Relaxed surfaces of Y2Mo3Ge4 (Pnma)

Miller indices refer to the conventional cell with roughly a = 6.8 Å, b = 13.0 Å, c = 7.0 Å. A slab's termination, or an adsorbate's site, needn't be the most stable one. Unless it was free, the lattice is the bulk crystal's, which may come from another functional.

A (121) slab (48 Ge, 36 Mo and 24 Y atoms), relaxed in r2SCAN with the first 38 atoms held:
108
Lattice="9.8663 0 0 -0.2271 16.406 0 0 0 26.9333" pbc="T T F"
Mo 7.243 6.745 11.401
Ge 3.229 13.515 11.591
Ge 1.137 11.787 11.789
Mo 7.216 2.15 11.978
Ge 5.651 0.042 12.094
Y 4.004 2.524 12.226
Ge 6.542 11.51 12.157
Ge 5.231 8.057 12.345
Y 3.807 10.675 12.295
Ge 2.502 8.042 12.364
Ge 6.184 4.592 12.547
Mo 3.907 5.807 12.649
Mo 5.505 13.948 12.73
Ge 1.722 4.315 12.916
Mo 3.015 15.747 13.026
Mo 7.891 15.781 12.981
Mo 7.243 9.326 13.344
Ge 8.847 7.213 13.466
Y 0.786 1.516 13.565
Y 0.588 9.668 13.634
Y 8.824 12.668 13.687
Y 8.854 4.414 13.756
Ge 0.565 15.124 13.854
Mo 2.169 13.01 13.977
Mo 1.521 6.556 14.34
Mo 6.397 6.589 14.295
Ge 7.917 1.615 14.405
Mo 3.907 8.388 14.591
Mo 5.732 0.124 14.672
Ge 3.456 1.338 14.773
Y 5.605 11.661 15.026
Ge 4.181 14.28 14.976
Ge 6.911 14.294 14.957
Y 5.635 3.407 15.094
Ge 3.988 5.888 15.226
Ge 2.87 10.826 15.164
Mo 2.424 3.78 15.342
Ge 8.275 10.549 15.532
Ge 8.187 0.113 7.72
Ge 6.112 14.855 7.946
Ge 0.494 2.807 8.06
Y 8.816 5.378 8.234
Y 8.69 13.587 8.199
Mo 1.924 4.885 8.412
Ge 0.154 10.845 8.378
Ge 7.504 10.801 8.357
Ge 1.501 14.493 8.388
Ge 1.099 7.38 8.452
Mo 0.638 0.337 8.907
Ge 6.592 7.227 8.85
Mo 8.747 8.626 9.03
Mo 2.856 2.459 9.206
Mo 8.12 2.149 9.305
Ge 3.67 10.304 9.34
Ge 5.552 1.695 9.536
Y 5.621 4.497 9.546
Mo 1.975 12.221 9.473
Y 5.476 12.54 9.52
Y 3.792 15.653 9.603
Y 3.792 7.463 9.748
Mo 7.005 16.029 10.17
Mo 6.437 9.441 10.403
Mo 1.332 9.501 10.358
Ge 2.949 4.661 10.572
Mo 0.693 3.051 10.725
Mo 8.717 11.297 10.734
Ge 8.263 4.308 10.829
Ge 2.123 0.789 11.039
Ge 9.291 0.771 11.137
Y 0.587 6.346 11.115
Y 0.514 14.565 11.125
Ge 7.665 13.734 11.157
Ge 8.892 8.827 11.446
Ge 6.142 8.816 15.798
Ge 0.532 13.495 15.888
Mo 2.193 15.563 15.922
Ge 7.492 5.137 16.214
Ge 0.358 5.229 16.237
Y 8.855 7.776 16.197
Ge 1.758 8.562 16.174
Y 8.833 15.984 16.198
Ge 1.405 1.59 16.485
Mo 9.002 2.883 16.569
Mo 0.696 11.014 16.598
Ge 6.719 1.3 16.774
Mo 3.007 12.864 16.925
Mo 8.093 12.808 16.976
Mo 2.448 6.268 17.178
Y 5.648 14.885 17.57
Y 5.617 6.69 17.69
Y 3.954 9.821 17.729
Y 4.043 1.439 17.774
Mo 7.418 10.096 17.845
Mo 1.559 3.763 17.917
Ge 4.119 4.26 17.931
Ge 5.743 12.032 17.974
Mo 6.843 3.556 18.132
Mo 0.705 13.655 18.308
Mo 8.77 5.465 18.356
Ge 2.858 15.077 18.469
Ge 8.348 14.911 18.849
Mo 7.81 1 18.899
Ge 9.275 11.435 18.946
Ge 7.954 7.792 18.992
Y 0.795 8.714 18.98
Ge 1.944 11.468 18.993
Y 0.857 0.491 19.073
Ge 9.251 3.085 19.258

A (201) slab (64 Ge, 48 Mo and 32 Y atoms), relaxed in r2SCAN:
144
Lattice="13.1097 0 0 0 15.7074 0 0 0 28.1306" pbc="T T F"
Ge 3.277 9.505 7.798
Ge 3.277 13.723 7.857
Ge 7.196 9.349 8.242
Ge 12.468 9.349 8.242
Y 1.293 11.56 8.305
Y 5.261 11.56 8.305
Ge 9.832 6.238 8.54
Ge 0.628 5.669 8.681
Ge 5.927 5.669 8.681
Ge 9.832 2.532 8.835
Y 1.228 2.874 8.807
Y 5.327 2.874 8.807
Mo 9.832 9.403 8.788
Mo 3.277 5.508 9.079
Mo 1.682 8.053 9.088
Mo 4.872 8.053 9.088
Mo 8.222 4.398 9.556
Mo 11.442 4.398 9.556
Y 7.872 0.511 9.734
Y 11.792 0.511 9.734
Ge 7.237 13.387 9.745
Ge 12.427 13.387 9.745
Mo 1.706 14.746 9.715
Mo 4.849 14.746 9.715
Ge 3.277 1.034 9.762
Mo 8.302 11.004 10.092
Mo 11.363 11.004 10.092
Ge 3.277 12.677 10.146
Y 7.77 7.432 10.311
Y 11.895 7.432 10.311
Mo 9.832 13.446 10.288
Mo 3.277 9.931 10.494
Ge 0.566 9.8 10.612
Ge 5.989 9.8 10.612
Ge 3.277 3.449 10.793
Ge 3.277 7.254 10.872
Ge 7.126 2.881 11.236
Ge 12.538 2.881 11.236
Ge 9.832 5.467 11.198
Ge 9.832 9.113 11.25
Mo 9.832 2.758 11.531
Y 1.203 5.277 11.507
Y 5.352 5.277 11.507
Ge 9.832 15.698 11.647
Mo 3.277 14.815 11.87
Ge 0.485 15.03 11.896
Ge 6.07 15.03 11.896
Mo 1.685 1.605 11.97
Mo 4.87 1.605 11.97
Y 1.179 12.203 11.978
Y 5.376 12.203 11.978
Ge 9.832 11.648 12.102
Mo 8.247 13.675 12.481
Mo 11.418 13.675 12.481
Mo 1.652 8.415 12.56
Mo 4.903 8.415 12.56
Mo 8.201 4.688 13.038
Mo 11.463 4.688 13.038
Ge 7.172 7.052 13.114
Ge 12.493 7.052 13.114
Mo 9.832 7.272 13.114
Y 7.699 9.923 13.08
Y 11.965 9.923 13.08
Ge 3.277 10.354 13.117
Ge 3.277 6.41 13.307
Y 7.791 1.084 13.469
Y 11.874 1.084 13.469
Mo 3.277 3.591 13.495
Ge 0.61 3.359 13.659
Ge 5.945 3.359 13.659
Ge 3.277 0.923 13.868
Ge 3.277 12.834 13.951
Ge 9.832 2.874 14.179
Ge 9.832 14.785 14.263
Ge 7.165 12.348 14.471
Ge 12.499 12.348 14.471
Mo 9.832 12.117 14.635
Y 1.236 14.623 14.662
Y 5.319 14.623 14.662
Ge 9.832 9.297 14.824
Ge 9.832 5.353 15.014
Mo 3.277 8.435 15.017
Ge 0.617 8.655 15.016
Ge 5.938 8.655 15.016
Y 1.145 5.784 15.05
Y 5.41 5.784 15.05
Mo 1.646 11.019 15.092
Mo 4.909 11.019 15.092
Mo 1.692 2.032 15.65
Mo 4.863 2.032 15.65
Mo 8.207 7.292 15.571
Mo 11.458 7.292 15.571
Ge 3.277 4.06 16.029
Ge 7.039 0.677 16.235
Ge 12.625 0.677 16.235
Y 7.734 3.505 16.152
Y 11.93 3.505 16.152
Mo 8.24 14.102 16.161
Mo 11.425 14.102 16.161
Mo 9.832 0.893 16.26
Ge 3.277 0.01 16.483
Y 7.758 10.43 16.624
Y 11.907 10.43 16.624
Mo 3.277 12.95 16.6
Ge 3.277 6.595 16.88
Ge 3.277 10.241 16.932
Ge 0.571 12.826 16.895
Ge 5.984 12.826 16.895
Ge 9.832 8.454 17.259
Ge 9.832 12.259 17.338
Ge 7.121 5.908 17.518
Ge 12.544 5.908 17.518
Mo 9.832 5.776 17.637
Mo 3.277 2.261 17.843
Y 1.215 8.275 17.82
Y 5.34 8.275 17.82
Ge 9.832 3.031 17.985
Mo 1.747 4.704 18.039
Mo 4.808 4.704 18.039
Mo 8.261 0.961 18.415
Mo 11.404 0.961 18.415
Ge 0.682 2.32 18.385
Ge 5.873 2.32 18.385
Ge 9.832 14.674 18.368
Y 1.318 15.196 18.397
Y 5.237 15.196 18.397
Mo 1.667 11.309 18.575
Mo 4.888 11.309 18.575
Mo 8.237 7.655 19.042
Mo 11.427 7.655 19.042
Mo 9.832 10.2 19.052
Mo 3.277 6.304 19.342
Y 7.783 12.833 19.324
Y 11.881 12.833 19.324
Ge 3.277 13.176 19.296
Ge 7.182 10.039 19.45
Ge 12.482 10.039 19.45
Ge 3.277 9.47 19.591
Y 7.848 4.148 19.826
Y 11.816 4.148 19.826
Ge 0.642 6.358 19.889
Ge 5.913 6.358 19.889
Ge 9.832 1.984 20.273
Ge 9.832 6.202 20.333

A (231) slab (80 Ge, 60 Mo and 40 Y atoms), relaxed in r2SCAN:
180
Lattice="15.7074 0 0 -3.3126 16.0697 0 0 0 28.3294" pbc="T T F"
Ge 12.383 11.488 7.983
Mo 0.902 14.663 8.185
Ge 12.233 15.344 8.508
Ge 8.415 15.439 8.547
Ge 3.25 15.669 8.529
Ge 9.628 3.809 8.632
Mo 7.324 13.126 8.59
Ge 13.348 2.518 8.688
Y 3.523 12.854 8.746
Y 0.503 2.089 8.817
Ge 8.587 10.862 8.784
Mo -1.681 13.333 8.778
Y 5.194 4.966 8.862
Ge 10.155 7.692 8.857
Ge 6.523 7.483 9.012
Y -1.12 9.967 8.968
Ge 0.702 12.246 9.019
Y 10.416 13.279 8.995
Mo 4.371 1.182 9.091
Y 12.036 5.211 9.089
Mo 5.869 15.378 9.133
Ge -1.096 15.879 9.086
Y 7.395 2.208 9.328
Ge 1.112 8.135 9.286
Mo 10.965 1.742 9.379
Ge -0.739 4.564 9.377
Mo 1.774 5.7 9.422
Y 5.781 10.24 9.399
Ge 3.007 3.29 9.643
Mo 8.493 5.907 9.585
Mo 3.601 7.606 9.614
Ge 12.6 8.047 9.596
Mo 10.947 10.042 9.683
Mo 13.628 0.35 10.154
Mo 2.135 10.321 10.259
Ge 12.764 11.805 10.448
Ge 5.824 13.1 10.435
Mo 0.971 14.718 10.549
Mo 8.372 8.656 10.58
Ge 9.162 0.97 11.119
Y -1.053 6.729 11.131
Mo 7.684 15.091 11.143
Ge 7.049 4.338 11.24
Ge 3.49 5.559 11.202
Ge 5.455 0.972 11.282
Mo 13.669 3.1 11.311
Y -2.726 14.675 11.318
Mo 2.745 1.179 11.398
Ge -0.034 1.342 11.519
Y 9.931 3.788 11.538
Mo 10.984 7.353 11.532
Ge 0.123 9.347 11.541
Y 8.311 11.869 11.477
Ge 2.339 12.592 11.461
Ge 4.046 9.27 11.555
Ge 10.089 14.275 11.726
Y 4.082 14.966 11.722
Ge 11.754 1.464 11.786
Mo 4.744 3.377 11.836
Y 1.075 4.041 11.826
Y 5.824 6.978 11.842
Mo 12.93 9.537 11.839
Y -0.495 12.102 11.882
Mo 2.103 7.633 11.993
Ge 8.663 6.397 12.073
Ge 10.24 9.721 12.117
Ge 12.347 5.109 12.191
Ge 6.496 9.812 12.226
Mo 4.629 11.729 12.275
Mo 11.405 12.041 12.61
Mo 7.296 2.12 12.783
Ge -0.328 14.994 12.83
Ge 6.403 13.574 12.997
Mo 13.682 0.453 13.137
Mo 2.104 10.378 13.076
Ge 12.788 7.418 13.444
Ge 2.864 2.712 13.589
Ge 14.801 2.792 13.626
Mo 4.706 0.776 13.703
Ge 0.692 6.13 13.733
Y 9.906 0.371 13.91
Mo 12.109 2.983 13.908
Mo 7.326 4.88 13.868
Y 8.271 8.47 13.948
Ge 13.34 11.048 13.964
Ge 11.689 14.322 13.953
Y 3.556 5.525 14.126
Mo 4.67 9.096 14.117
Ge 9.419 11.171 14.144
Y 1.966 13.61 14.126
Y 1.061 0.668 14.204
Ge 9.316 3.107 14.186
Mo 14.065 5.182 14.212
Y -0.529 8.753 14.204
Ge 5.395 3.23 14.365
Y 10.463 5.808 14.381
Mo 6.625 11.295 14.422
Y 8.829 13.907 14.42
Ge 3.733 16.026 14.376
Mo 11.409 9.398 14.462
Ge 2.335 8.148 14.596
Mo -1.678 13.502 14.626
Ge 3.934 11.486 14.703
Ge 0.163 11.566 14.741
Ge 5.946 6.86 14.885
Mo 5.053 13.825 15.193
Ge 12.332 0.704 15.333
Mo 0.923 3.9 15.253
Mo 11.439 12.158 15.547
Ge 0.043 15.354 15.499
Mo 7.329 2.238 15.719
Mo 14.105 2.549 16.054
Ge 12.239 4.466 16.103
Ge 6.388 9.169 16.138
Ge 8.495 4.557 16.212
Mo 0.924 6.645 16.336
Ge 10.071 7.881 16.257
Y 3.523 2.176 16.447
Mo 5.805 4.742 16.491
Y 12.91 7.3 16.488
Y 1.953 10.237 16.503
Mo -1.717 10.901 16.493
Ge 6.981 12.814 16.543
Ge 8.645 0.003 16.604
Y 11.34 15.382 16.607
Ge 2.905 4.931 16.789
Ge -1.019 5.008 16.775
Mo 7.751 6.925 16.797
Y 8.804 10.49 16.791
Ge 3.061 12.936 16.811
Ge 0.689 1.686 16.868
Y 10.423 2.409 16.852
Mo 0.283 13.1 16.931
Mo 5.066 11.179 17.018
Ge -2.428 13.306 17.048
Y 2.441 15.673 17.011
Ge -0.463 8.719 17.127
Ge 11.686 9.94 17.09
Y 4.08 7.549 17.199
Ge 9.573 13.308 17.21
Mo 7.738 15.257 17.187
Mo 10.362 5.622 17.75
Mo -1.257 15.63 17.781
Ge 12.911 1.178 17.895
Ge 5.971 2.474 17.881
Mo 0.892 3.957 18.071
Mo 5.107 13.928 18.176
Mo 7.788 4.236 18.646
Ge 6.135 6.231 18.734
Mo -0.574 6.672 18.715
Mo 10.242 8.371 18.744
Ge 0.02 10.989 18.686
Y 12.954 4.038 18.931
Mo 1.253 8.578 18.907
Ge 1.915 6.143 19.043
Ge 3.766 9.715 18.952
Y 11.34 12.07 19.001
Mo 7.77 12.536 18.95
Y 6.698 9.068 19.241
Mo -1.344 13.096 19.239
Ge 0.811 14.469 19.244
Mo 9.553 14.969 19.196
Y 8.318 0.999 19.334
Ge 2.325 2.032 19.31
Ge 12.211 6.795 19.317
Y 4.148 4.311 19.362
Ge 10.147 3.416 19.546
Ge 8.579 6.586 19.472
Y 13.541 9.312 19.468
Y 2.525 12.189 19.512
Mo 4.708 0.945 19.552
Y 15.212 1.424 19.584
Ge 5.387 11.76 19.641
Mo 11.411 1.152 19.74
Ge 9.107 10.469 19.697
Ge 12.172 14.679 19.8
Ge 7.008 14.908 19.782
Ge 3.19 15.003 19.821
Mo -1.188 15.685 20.144
Ge 6.352 2.79 20.347

A (211) slab (64 Ge, 48 Mo and 32 Y atoms), relaxed in r2SCAN:
144
Lattice="14.8881 0 0 6.6889 14.212 0 0 0 28.4394" pbc="T T F"
Ge 14.636 6.095 7.759
Ge 12.59 1.143 8.116
Mo 13.954 3.678 8.283
Ge 17.634 11.793 8.345
Ge 1.303 2.529 8.365
Ge 12.993 8.712 8.847
Y 14.786 11.016 8.801
Ge 4.918 1.213 8.861
Mo 16.963 14.15 8.865
Y 3.815 3.883 8.984
Ge 7.413 13.148 9.152
Y 10.795 3.113 9.317
Ge 10.127 5.861 9.334
Mo 12.641 6.195 9.391
Y 6.741 10.38 9.4
Mo 19.623 13.02 9.488
Mo 15.23 7.702 9.676
Mo 2.639 0.645 9.798
Y 7.444 2.22 9.832
Y 18.202 9.326 9.758
Mo 15.533 4.789 9.938
Ge 17.552 6.511 9.898
Ge 14.779 13.63 10.013
Mo 9.573 11.935 10.13
Y 10.299 8.584 10.232
Ge 12.033 10.91 10.236
Y 14.473 1.419 10.381
Mo 5.306 6.749 10.495
Mo 12.118 13.533 10.458
Ge 11.676 0.646 10.741
Ge 13.109 3.913 10.652
Ge 7.502 7.907 10.789
Mo 17.089 12.392 10.946
Ge 2.056 2.836 11.032
Ge 5.864 4.342 10.968
Mo 8.23 5.425 10.953
Ge 15.817 9.855 11.091
Ge 19.556 11.342 11.358
Mo 4.528 1.848 11.499
Ge 14.03 6.341 11.519
Mo 13.38 8.849 11.601
Ge 8.376 10.192 11.789
Ge 9.457 3.288 11.887
Ge 10.02 13.653 11.883
Y 11.203 5.67 12.036
Y 7.206 12.785 12.03
Mo 9.449 0.731 12.091
Ge 6.815 0.586 12.235
Mo 16.206 7.473 12.314
Ge 3.924 7.775 12.266
Y 14.113 11.903 12.34
Y 3.381 4.899 12.463
Mo 11.945 2.431 12.551
Mo 5.957 9.34 12.609
Mo 6.24 6.416 12.878
Y 10.831 11.06 12.934
Mo 18.999 13.605 12.861
Y 14.944 3.949 12.967
Mo 2.025 1.343 13.147
Ge 14.21 1.111 13.194
Ge 11.455 8.228 13.198
Mo 8.743 8.032 13.324
Y 17.719 10.219 13.348
Y 6.928 3.162 13.407
Ge 8.694 5.467 13.495
Ge 16.544 12.738 13.532
Ge 14.914 9.326 13.635
Mo 4.891 0.018 13.888
Mo 13.697 6.946 14.007
Ge 20.277 11.536 13.982
Ge 4.143 2.485 14.052
Ge 12.447 4.423 14.21
Ge 9.13 13.135 14.23
Ge 10.745 0.861 14.387
Mo 7.881 10.612 14.432
Ge 16.188 6.022 14.457
Mo 9.997 3.328 14.551
Ge 6.663 8.232 14.805
Ge 5.033 4.82 14.907
Ge 12.883 12.091 14.944
Y 7.96 0.184 15.032
Y 3.858 7.339 15.092
Mo 12.834 9.526 15.115
Ge 15.566 2.235 15.245
Ge 10.122 9.33 15.242
Mo 12.863 2.003 15.293
Y 10.746 6.498 15.506
Y 6.633 13.609 15.472
Mo 2.578 3.953 15.579
Mo 15.337 11.142 15.562
Mo 15.62 8.218 15.831
Mo 2.944 0.915 15.889
Y 18.196 12.659 15.976
Y 7.464 5.655 16.099
Mo 5.371 10.085 16.126
Ge 8.073 2.76 16.205
Ge 17.653 9.783 16.173
Mo 5.44 2.615 16.349
Y 14.371 4.773 16.41
Y 10.374 11.888 16.404
Ge 5.431 0.058 16.553
Ge 11.557 3.905 16.557
Ge 13.201 7.366 16.651
Mo 8.197 8.709 16.838
Mo 10.36 1.498 16.94
Ge 7.547 11.217 16.921
Ge 16.909 6.215 17.082
Ge 5.76 7.702 17.348
Ge 12.833 0.51 17.408
Mo 4.488 5.166 17.493
Mo 13.347 12.132 17.487
Ge 15.713 13.216 17.471
Ge 3.213 2.7 17.698
Ge 14.075 9.651 17.65
Ge 8.468 13.645 17.787
Mo 16.271 10.809 17.945
Mo 9.459 4.025 17.981
Y 15.303 1.927 18.058
Ge 9.544 6.648 18.204
Y 11.278 8.974 18.207
Mo 12.004 5.623 18.309
Ge 6.798 3.928 18.427
Ge 18.913 11.047 18.542
Mo 6.044 12.769 18.501
Y 7.444 1.126 18.607
Mo 12.249 2.7 18.642
Y 18.263 8.232 18.681
Mo 6.347 9.856 18.763
Mo 16.842 4.538 18.951
Y 14.836 7.178 19.039
Mo 8.936 11.363 19.048
Y 4.093 0.233 19.122
Ge 11.45 11.697 19.105
Ge 14.164 4.41 19.288
Y 17.762 13.675 19.456
Ge 9.97 2.133 19.578
Mo 4.614 3.408 19.574
Y 6.791 6.542 19.639
Ge 8.584 8.846 19.592
Ge 13.585 0.817 20.075
Ge 3.943 5.765 20.095
Mo 7.623 13.88 20.156
Ge 2.298 2.203 20.323
Ge 6.941 11.463 20.681

A (142) slab (80 Ge, 60 Mo and 40 Y atoms), relaxed in r2SCAN:
180
Lattice="15.492 0 0 -6.4282 18.158 0 0 0 26.5373" pbc="T T F"
Y 8.656 14.996 7.848
Ge 0.234 12.339 7.903
Y 4.833 14.608 8.029
Ge 4.003 17.354 8.006
Y 5.712 1.983 8.092
Ge 10.385 3.051 8.108
Ge 0.474 17.458 8.059
Ge -4.591 16.894 8.25
Ge 12.034 6.988 8.293
Ge 4.831 11.769 8.426
Ge 3.693 4.156 8.469
Ge 6.564 16.854 8.46
Mo 12.093 1.236 8.598
Y 2.093 1.593 8.581
Ge 14.665 2.312 8.617
Mo 9.875 8.209 8.576
Mo 0.039 14.879 8.624
Ge 5.244 7.435 8.674
Mo -2.046 17.074 8.688
Y 0.855 4.876 8.821
Ge 1.461 7.665 8.81
Mo 8.847 0.927 8.868
Mo 0.286 9.932 8.924
Ge 7.073 12.911 8.936
Mo 9.761 5.51 8.988
Ge 8.008 3.482 9.074
Y 12.751 4.394 9.111
Mo -3.919 14.471 9.111
Ge 7.692 7.055 9.261
Mo -1.132 7.597 9.264
Y 6.916 9.91 9.253
Ge -4.031 11.985 9.346
Mo 5.955 5.048 9.354
Mo 12.046 9.326 9.399
Mo 2.25 16.133 9.561
Y 3.494 9.508 9.676
Y 2.424 12.845 9.787
Ge 9.65 10.321 9.964
Y 8.537 18.024 10.174
Ge 4.321 0.873 10.35
Mo 3.551 6.197 10.276
Y -1.246 12.396 10.312
Ge -1.882 15.203 10.362
Ge 9.671 15.345 10.445
Mo 9.077 12.8 10.648
Mo 7.011 14.959 10.705
Mo -0.203 17.268 10.652
Ge 4.324 14.876 10.782
Ge 13.015 2 10.864
Ge -1.335 9.575 10.869
Mo -3.724 16.991 10.925
Y 4.985 17.621 10.92
Mo 3.571 3.333 11.018
Ge -0.93 5.56 11.007
Mo 9.674 7.804 11.017
Mo 5.505 12.509 11.031
Y 10.213 2.697 11.078
Ge 0.654 14.677 11.069
Ge 8.648 0.114 11.197
Ge 10.879 5.472 11.191
Ge 1.091 10.756 11.242
Mo 8.173 5.305 11.339
Y 6.685 2.317 11.443
Mo -0.129 3.031 11.386
Mo 6.057 7.487 11.372
Ge 1.849 1.344 11.491
Ge 1.623 4.951 11.621
Y 0.863 7.817 11.677
Mo -3.85 14.002 11.684
Ge 5.525 5.004 11.752
Ge 5.421 10.068 11.897
Y 12.755 7.452 12.085
Y -3.777 10.724 12.139
Ge 3.647 8.08 12.258
Mo 12.937 4.119 12.564
Y 8.179 10.309 12.605
Ge 3.519 13.134 12.634
Ge 7.384 13.143 12.629
Ge 7.202 16.817 12.609
Mo 3.033 10.621 12.925
Mo 9.111 15.103 12.888
Y 2.435 15.876 12.858
Ge 8.005 7.378 13.029
Mo 0.905 12.823 12.997
Ge -1.751 12.721 13.08
Mo 3.499 5.674 13.211
Ge 9.938 12.611 13.186
Mo 5.51 14.814 13.194
Ge 0.425 18.052 13.178
Y 4.073 0.52 13.287
Mo 12.907 1.17 13.344
Mo -0.574 10.311 13.326
Y -1.148 15.464 13.251
Ge 8.479 3.374 13.351
Ge -3.928 16.091 13.359
Mo 2.02 3.162 13.54
Ge 4.676 3.264 13.458
Ge 10.412 8.606 13.508
Mo 9.306 0.882 13.649
Mo -0.109 5.364 13.613
Y 0.49 0.108 13.68
Ge 11.033 2.841 13.908
Ge -0.594 2.851 13.904
Y 10.238 5.676 13.932
Ge 4.787 17.326 13.929
Mo 5.48 11.866 13.973
Ge -0.723 7.904 14.279
Y 6.702 5.26 14.398
Y 5.662 8.533 14.452
Ge 12.996 5.916 14.64
Ge -2.6 10.981 14.786
Mo 6.775 1.983 14.853
Y 2.062 8.168 14.86
Ge 1.302 11.033 14.916
Ge 1.076 14.64 15.046
Y -3.76 13.668 15.094
Mo 12.36 8.498 15.166
Mo 10.243 10.68 15.198
Mo 3.054 12.954 15.152
Ge 1.834 5.229 15.295
Ge 7.538 10.512 15.346
Ge 9.769 15.871 15.341
Ge 2.271 1.308 15.469
Mo 12.912 3.476 15.506
Mo 8.743 8.181 15.52
Ge 3.855 10.425 15.531
Mo -0.646 12.652 15.519
Y 8.204 13.287 15.459
Y 7.004 16.522 15.617
Mo 0.221 17.151 15.613
Ge 4.26 6.41 15.668
Ge 5.402 13.984 15.673
Mo 11.406 1.025 15.832
Ge 14.093 1.109 15.756
Mo 9.34 3.184 15.889
Mo -3.3 16.875 15.885
Ge 8.746 0.639 16.092
Ge 4.807 0.782 16.176
Y 4.171 3.589 16.225
Ge -1.396 15.111 16.187
Mo -0.626 9.788 16.261
Y 3.452 16.118 16.363
Ge 8.767 5.664 16.573
Y 0.501 3.14 16.751
Y -0.569 6.477 16.862
Mo -5.753 18.01 16.977
Mo 6.371 6.659 17.138
Ge 6.956 4 17.192
Mo -3.03 10.937 17.183
Y 11.501 6.075 17.284
Mo 4.057 8.387 17.273
Ge 10.725 8.93 17.276
Mo 6.844 1.514 17.426
Y 5.666 11.591 17.427
Mo 8.656 10.475 17.549
Ge 10.409 12.503 17.464
Ge 11.344 3.073 17.602
Mo 2.639 6.052 17.613
Ge 1.464 8.319 17.728
Y 2.07 11.109 17.716
Mo 9.57 15.058 17.67
Mo -1.457 17.069 17.85
Mo 2.886 1.106 17.913
Ge -2.319 8.549 17.863
Ge 3.751 13.673 17.92
Mo 6.324 14.748 17.94
Mo 8.542 7.775 17.961
Y 0.832 14.391 17.957
Ge 13.586 4.216 18.111
Ge -0.768 11.829 18.068
Ge 5.424 17.289 18.077
Ge 6.383 8.997 18.244
Ge 1.087 17.249 18.288
Ge 8.032 12.934 18.429
Y -2.787 14.002 18.446
Y 13.584 1.376 18.509
Ge -3.977 16.685 18.478
Ge 7.985 16.789 18.531
Ge 2.691 3.646 18.635
Y 9.761 0.989 18.689
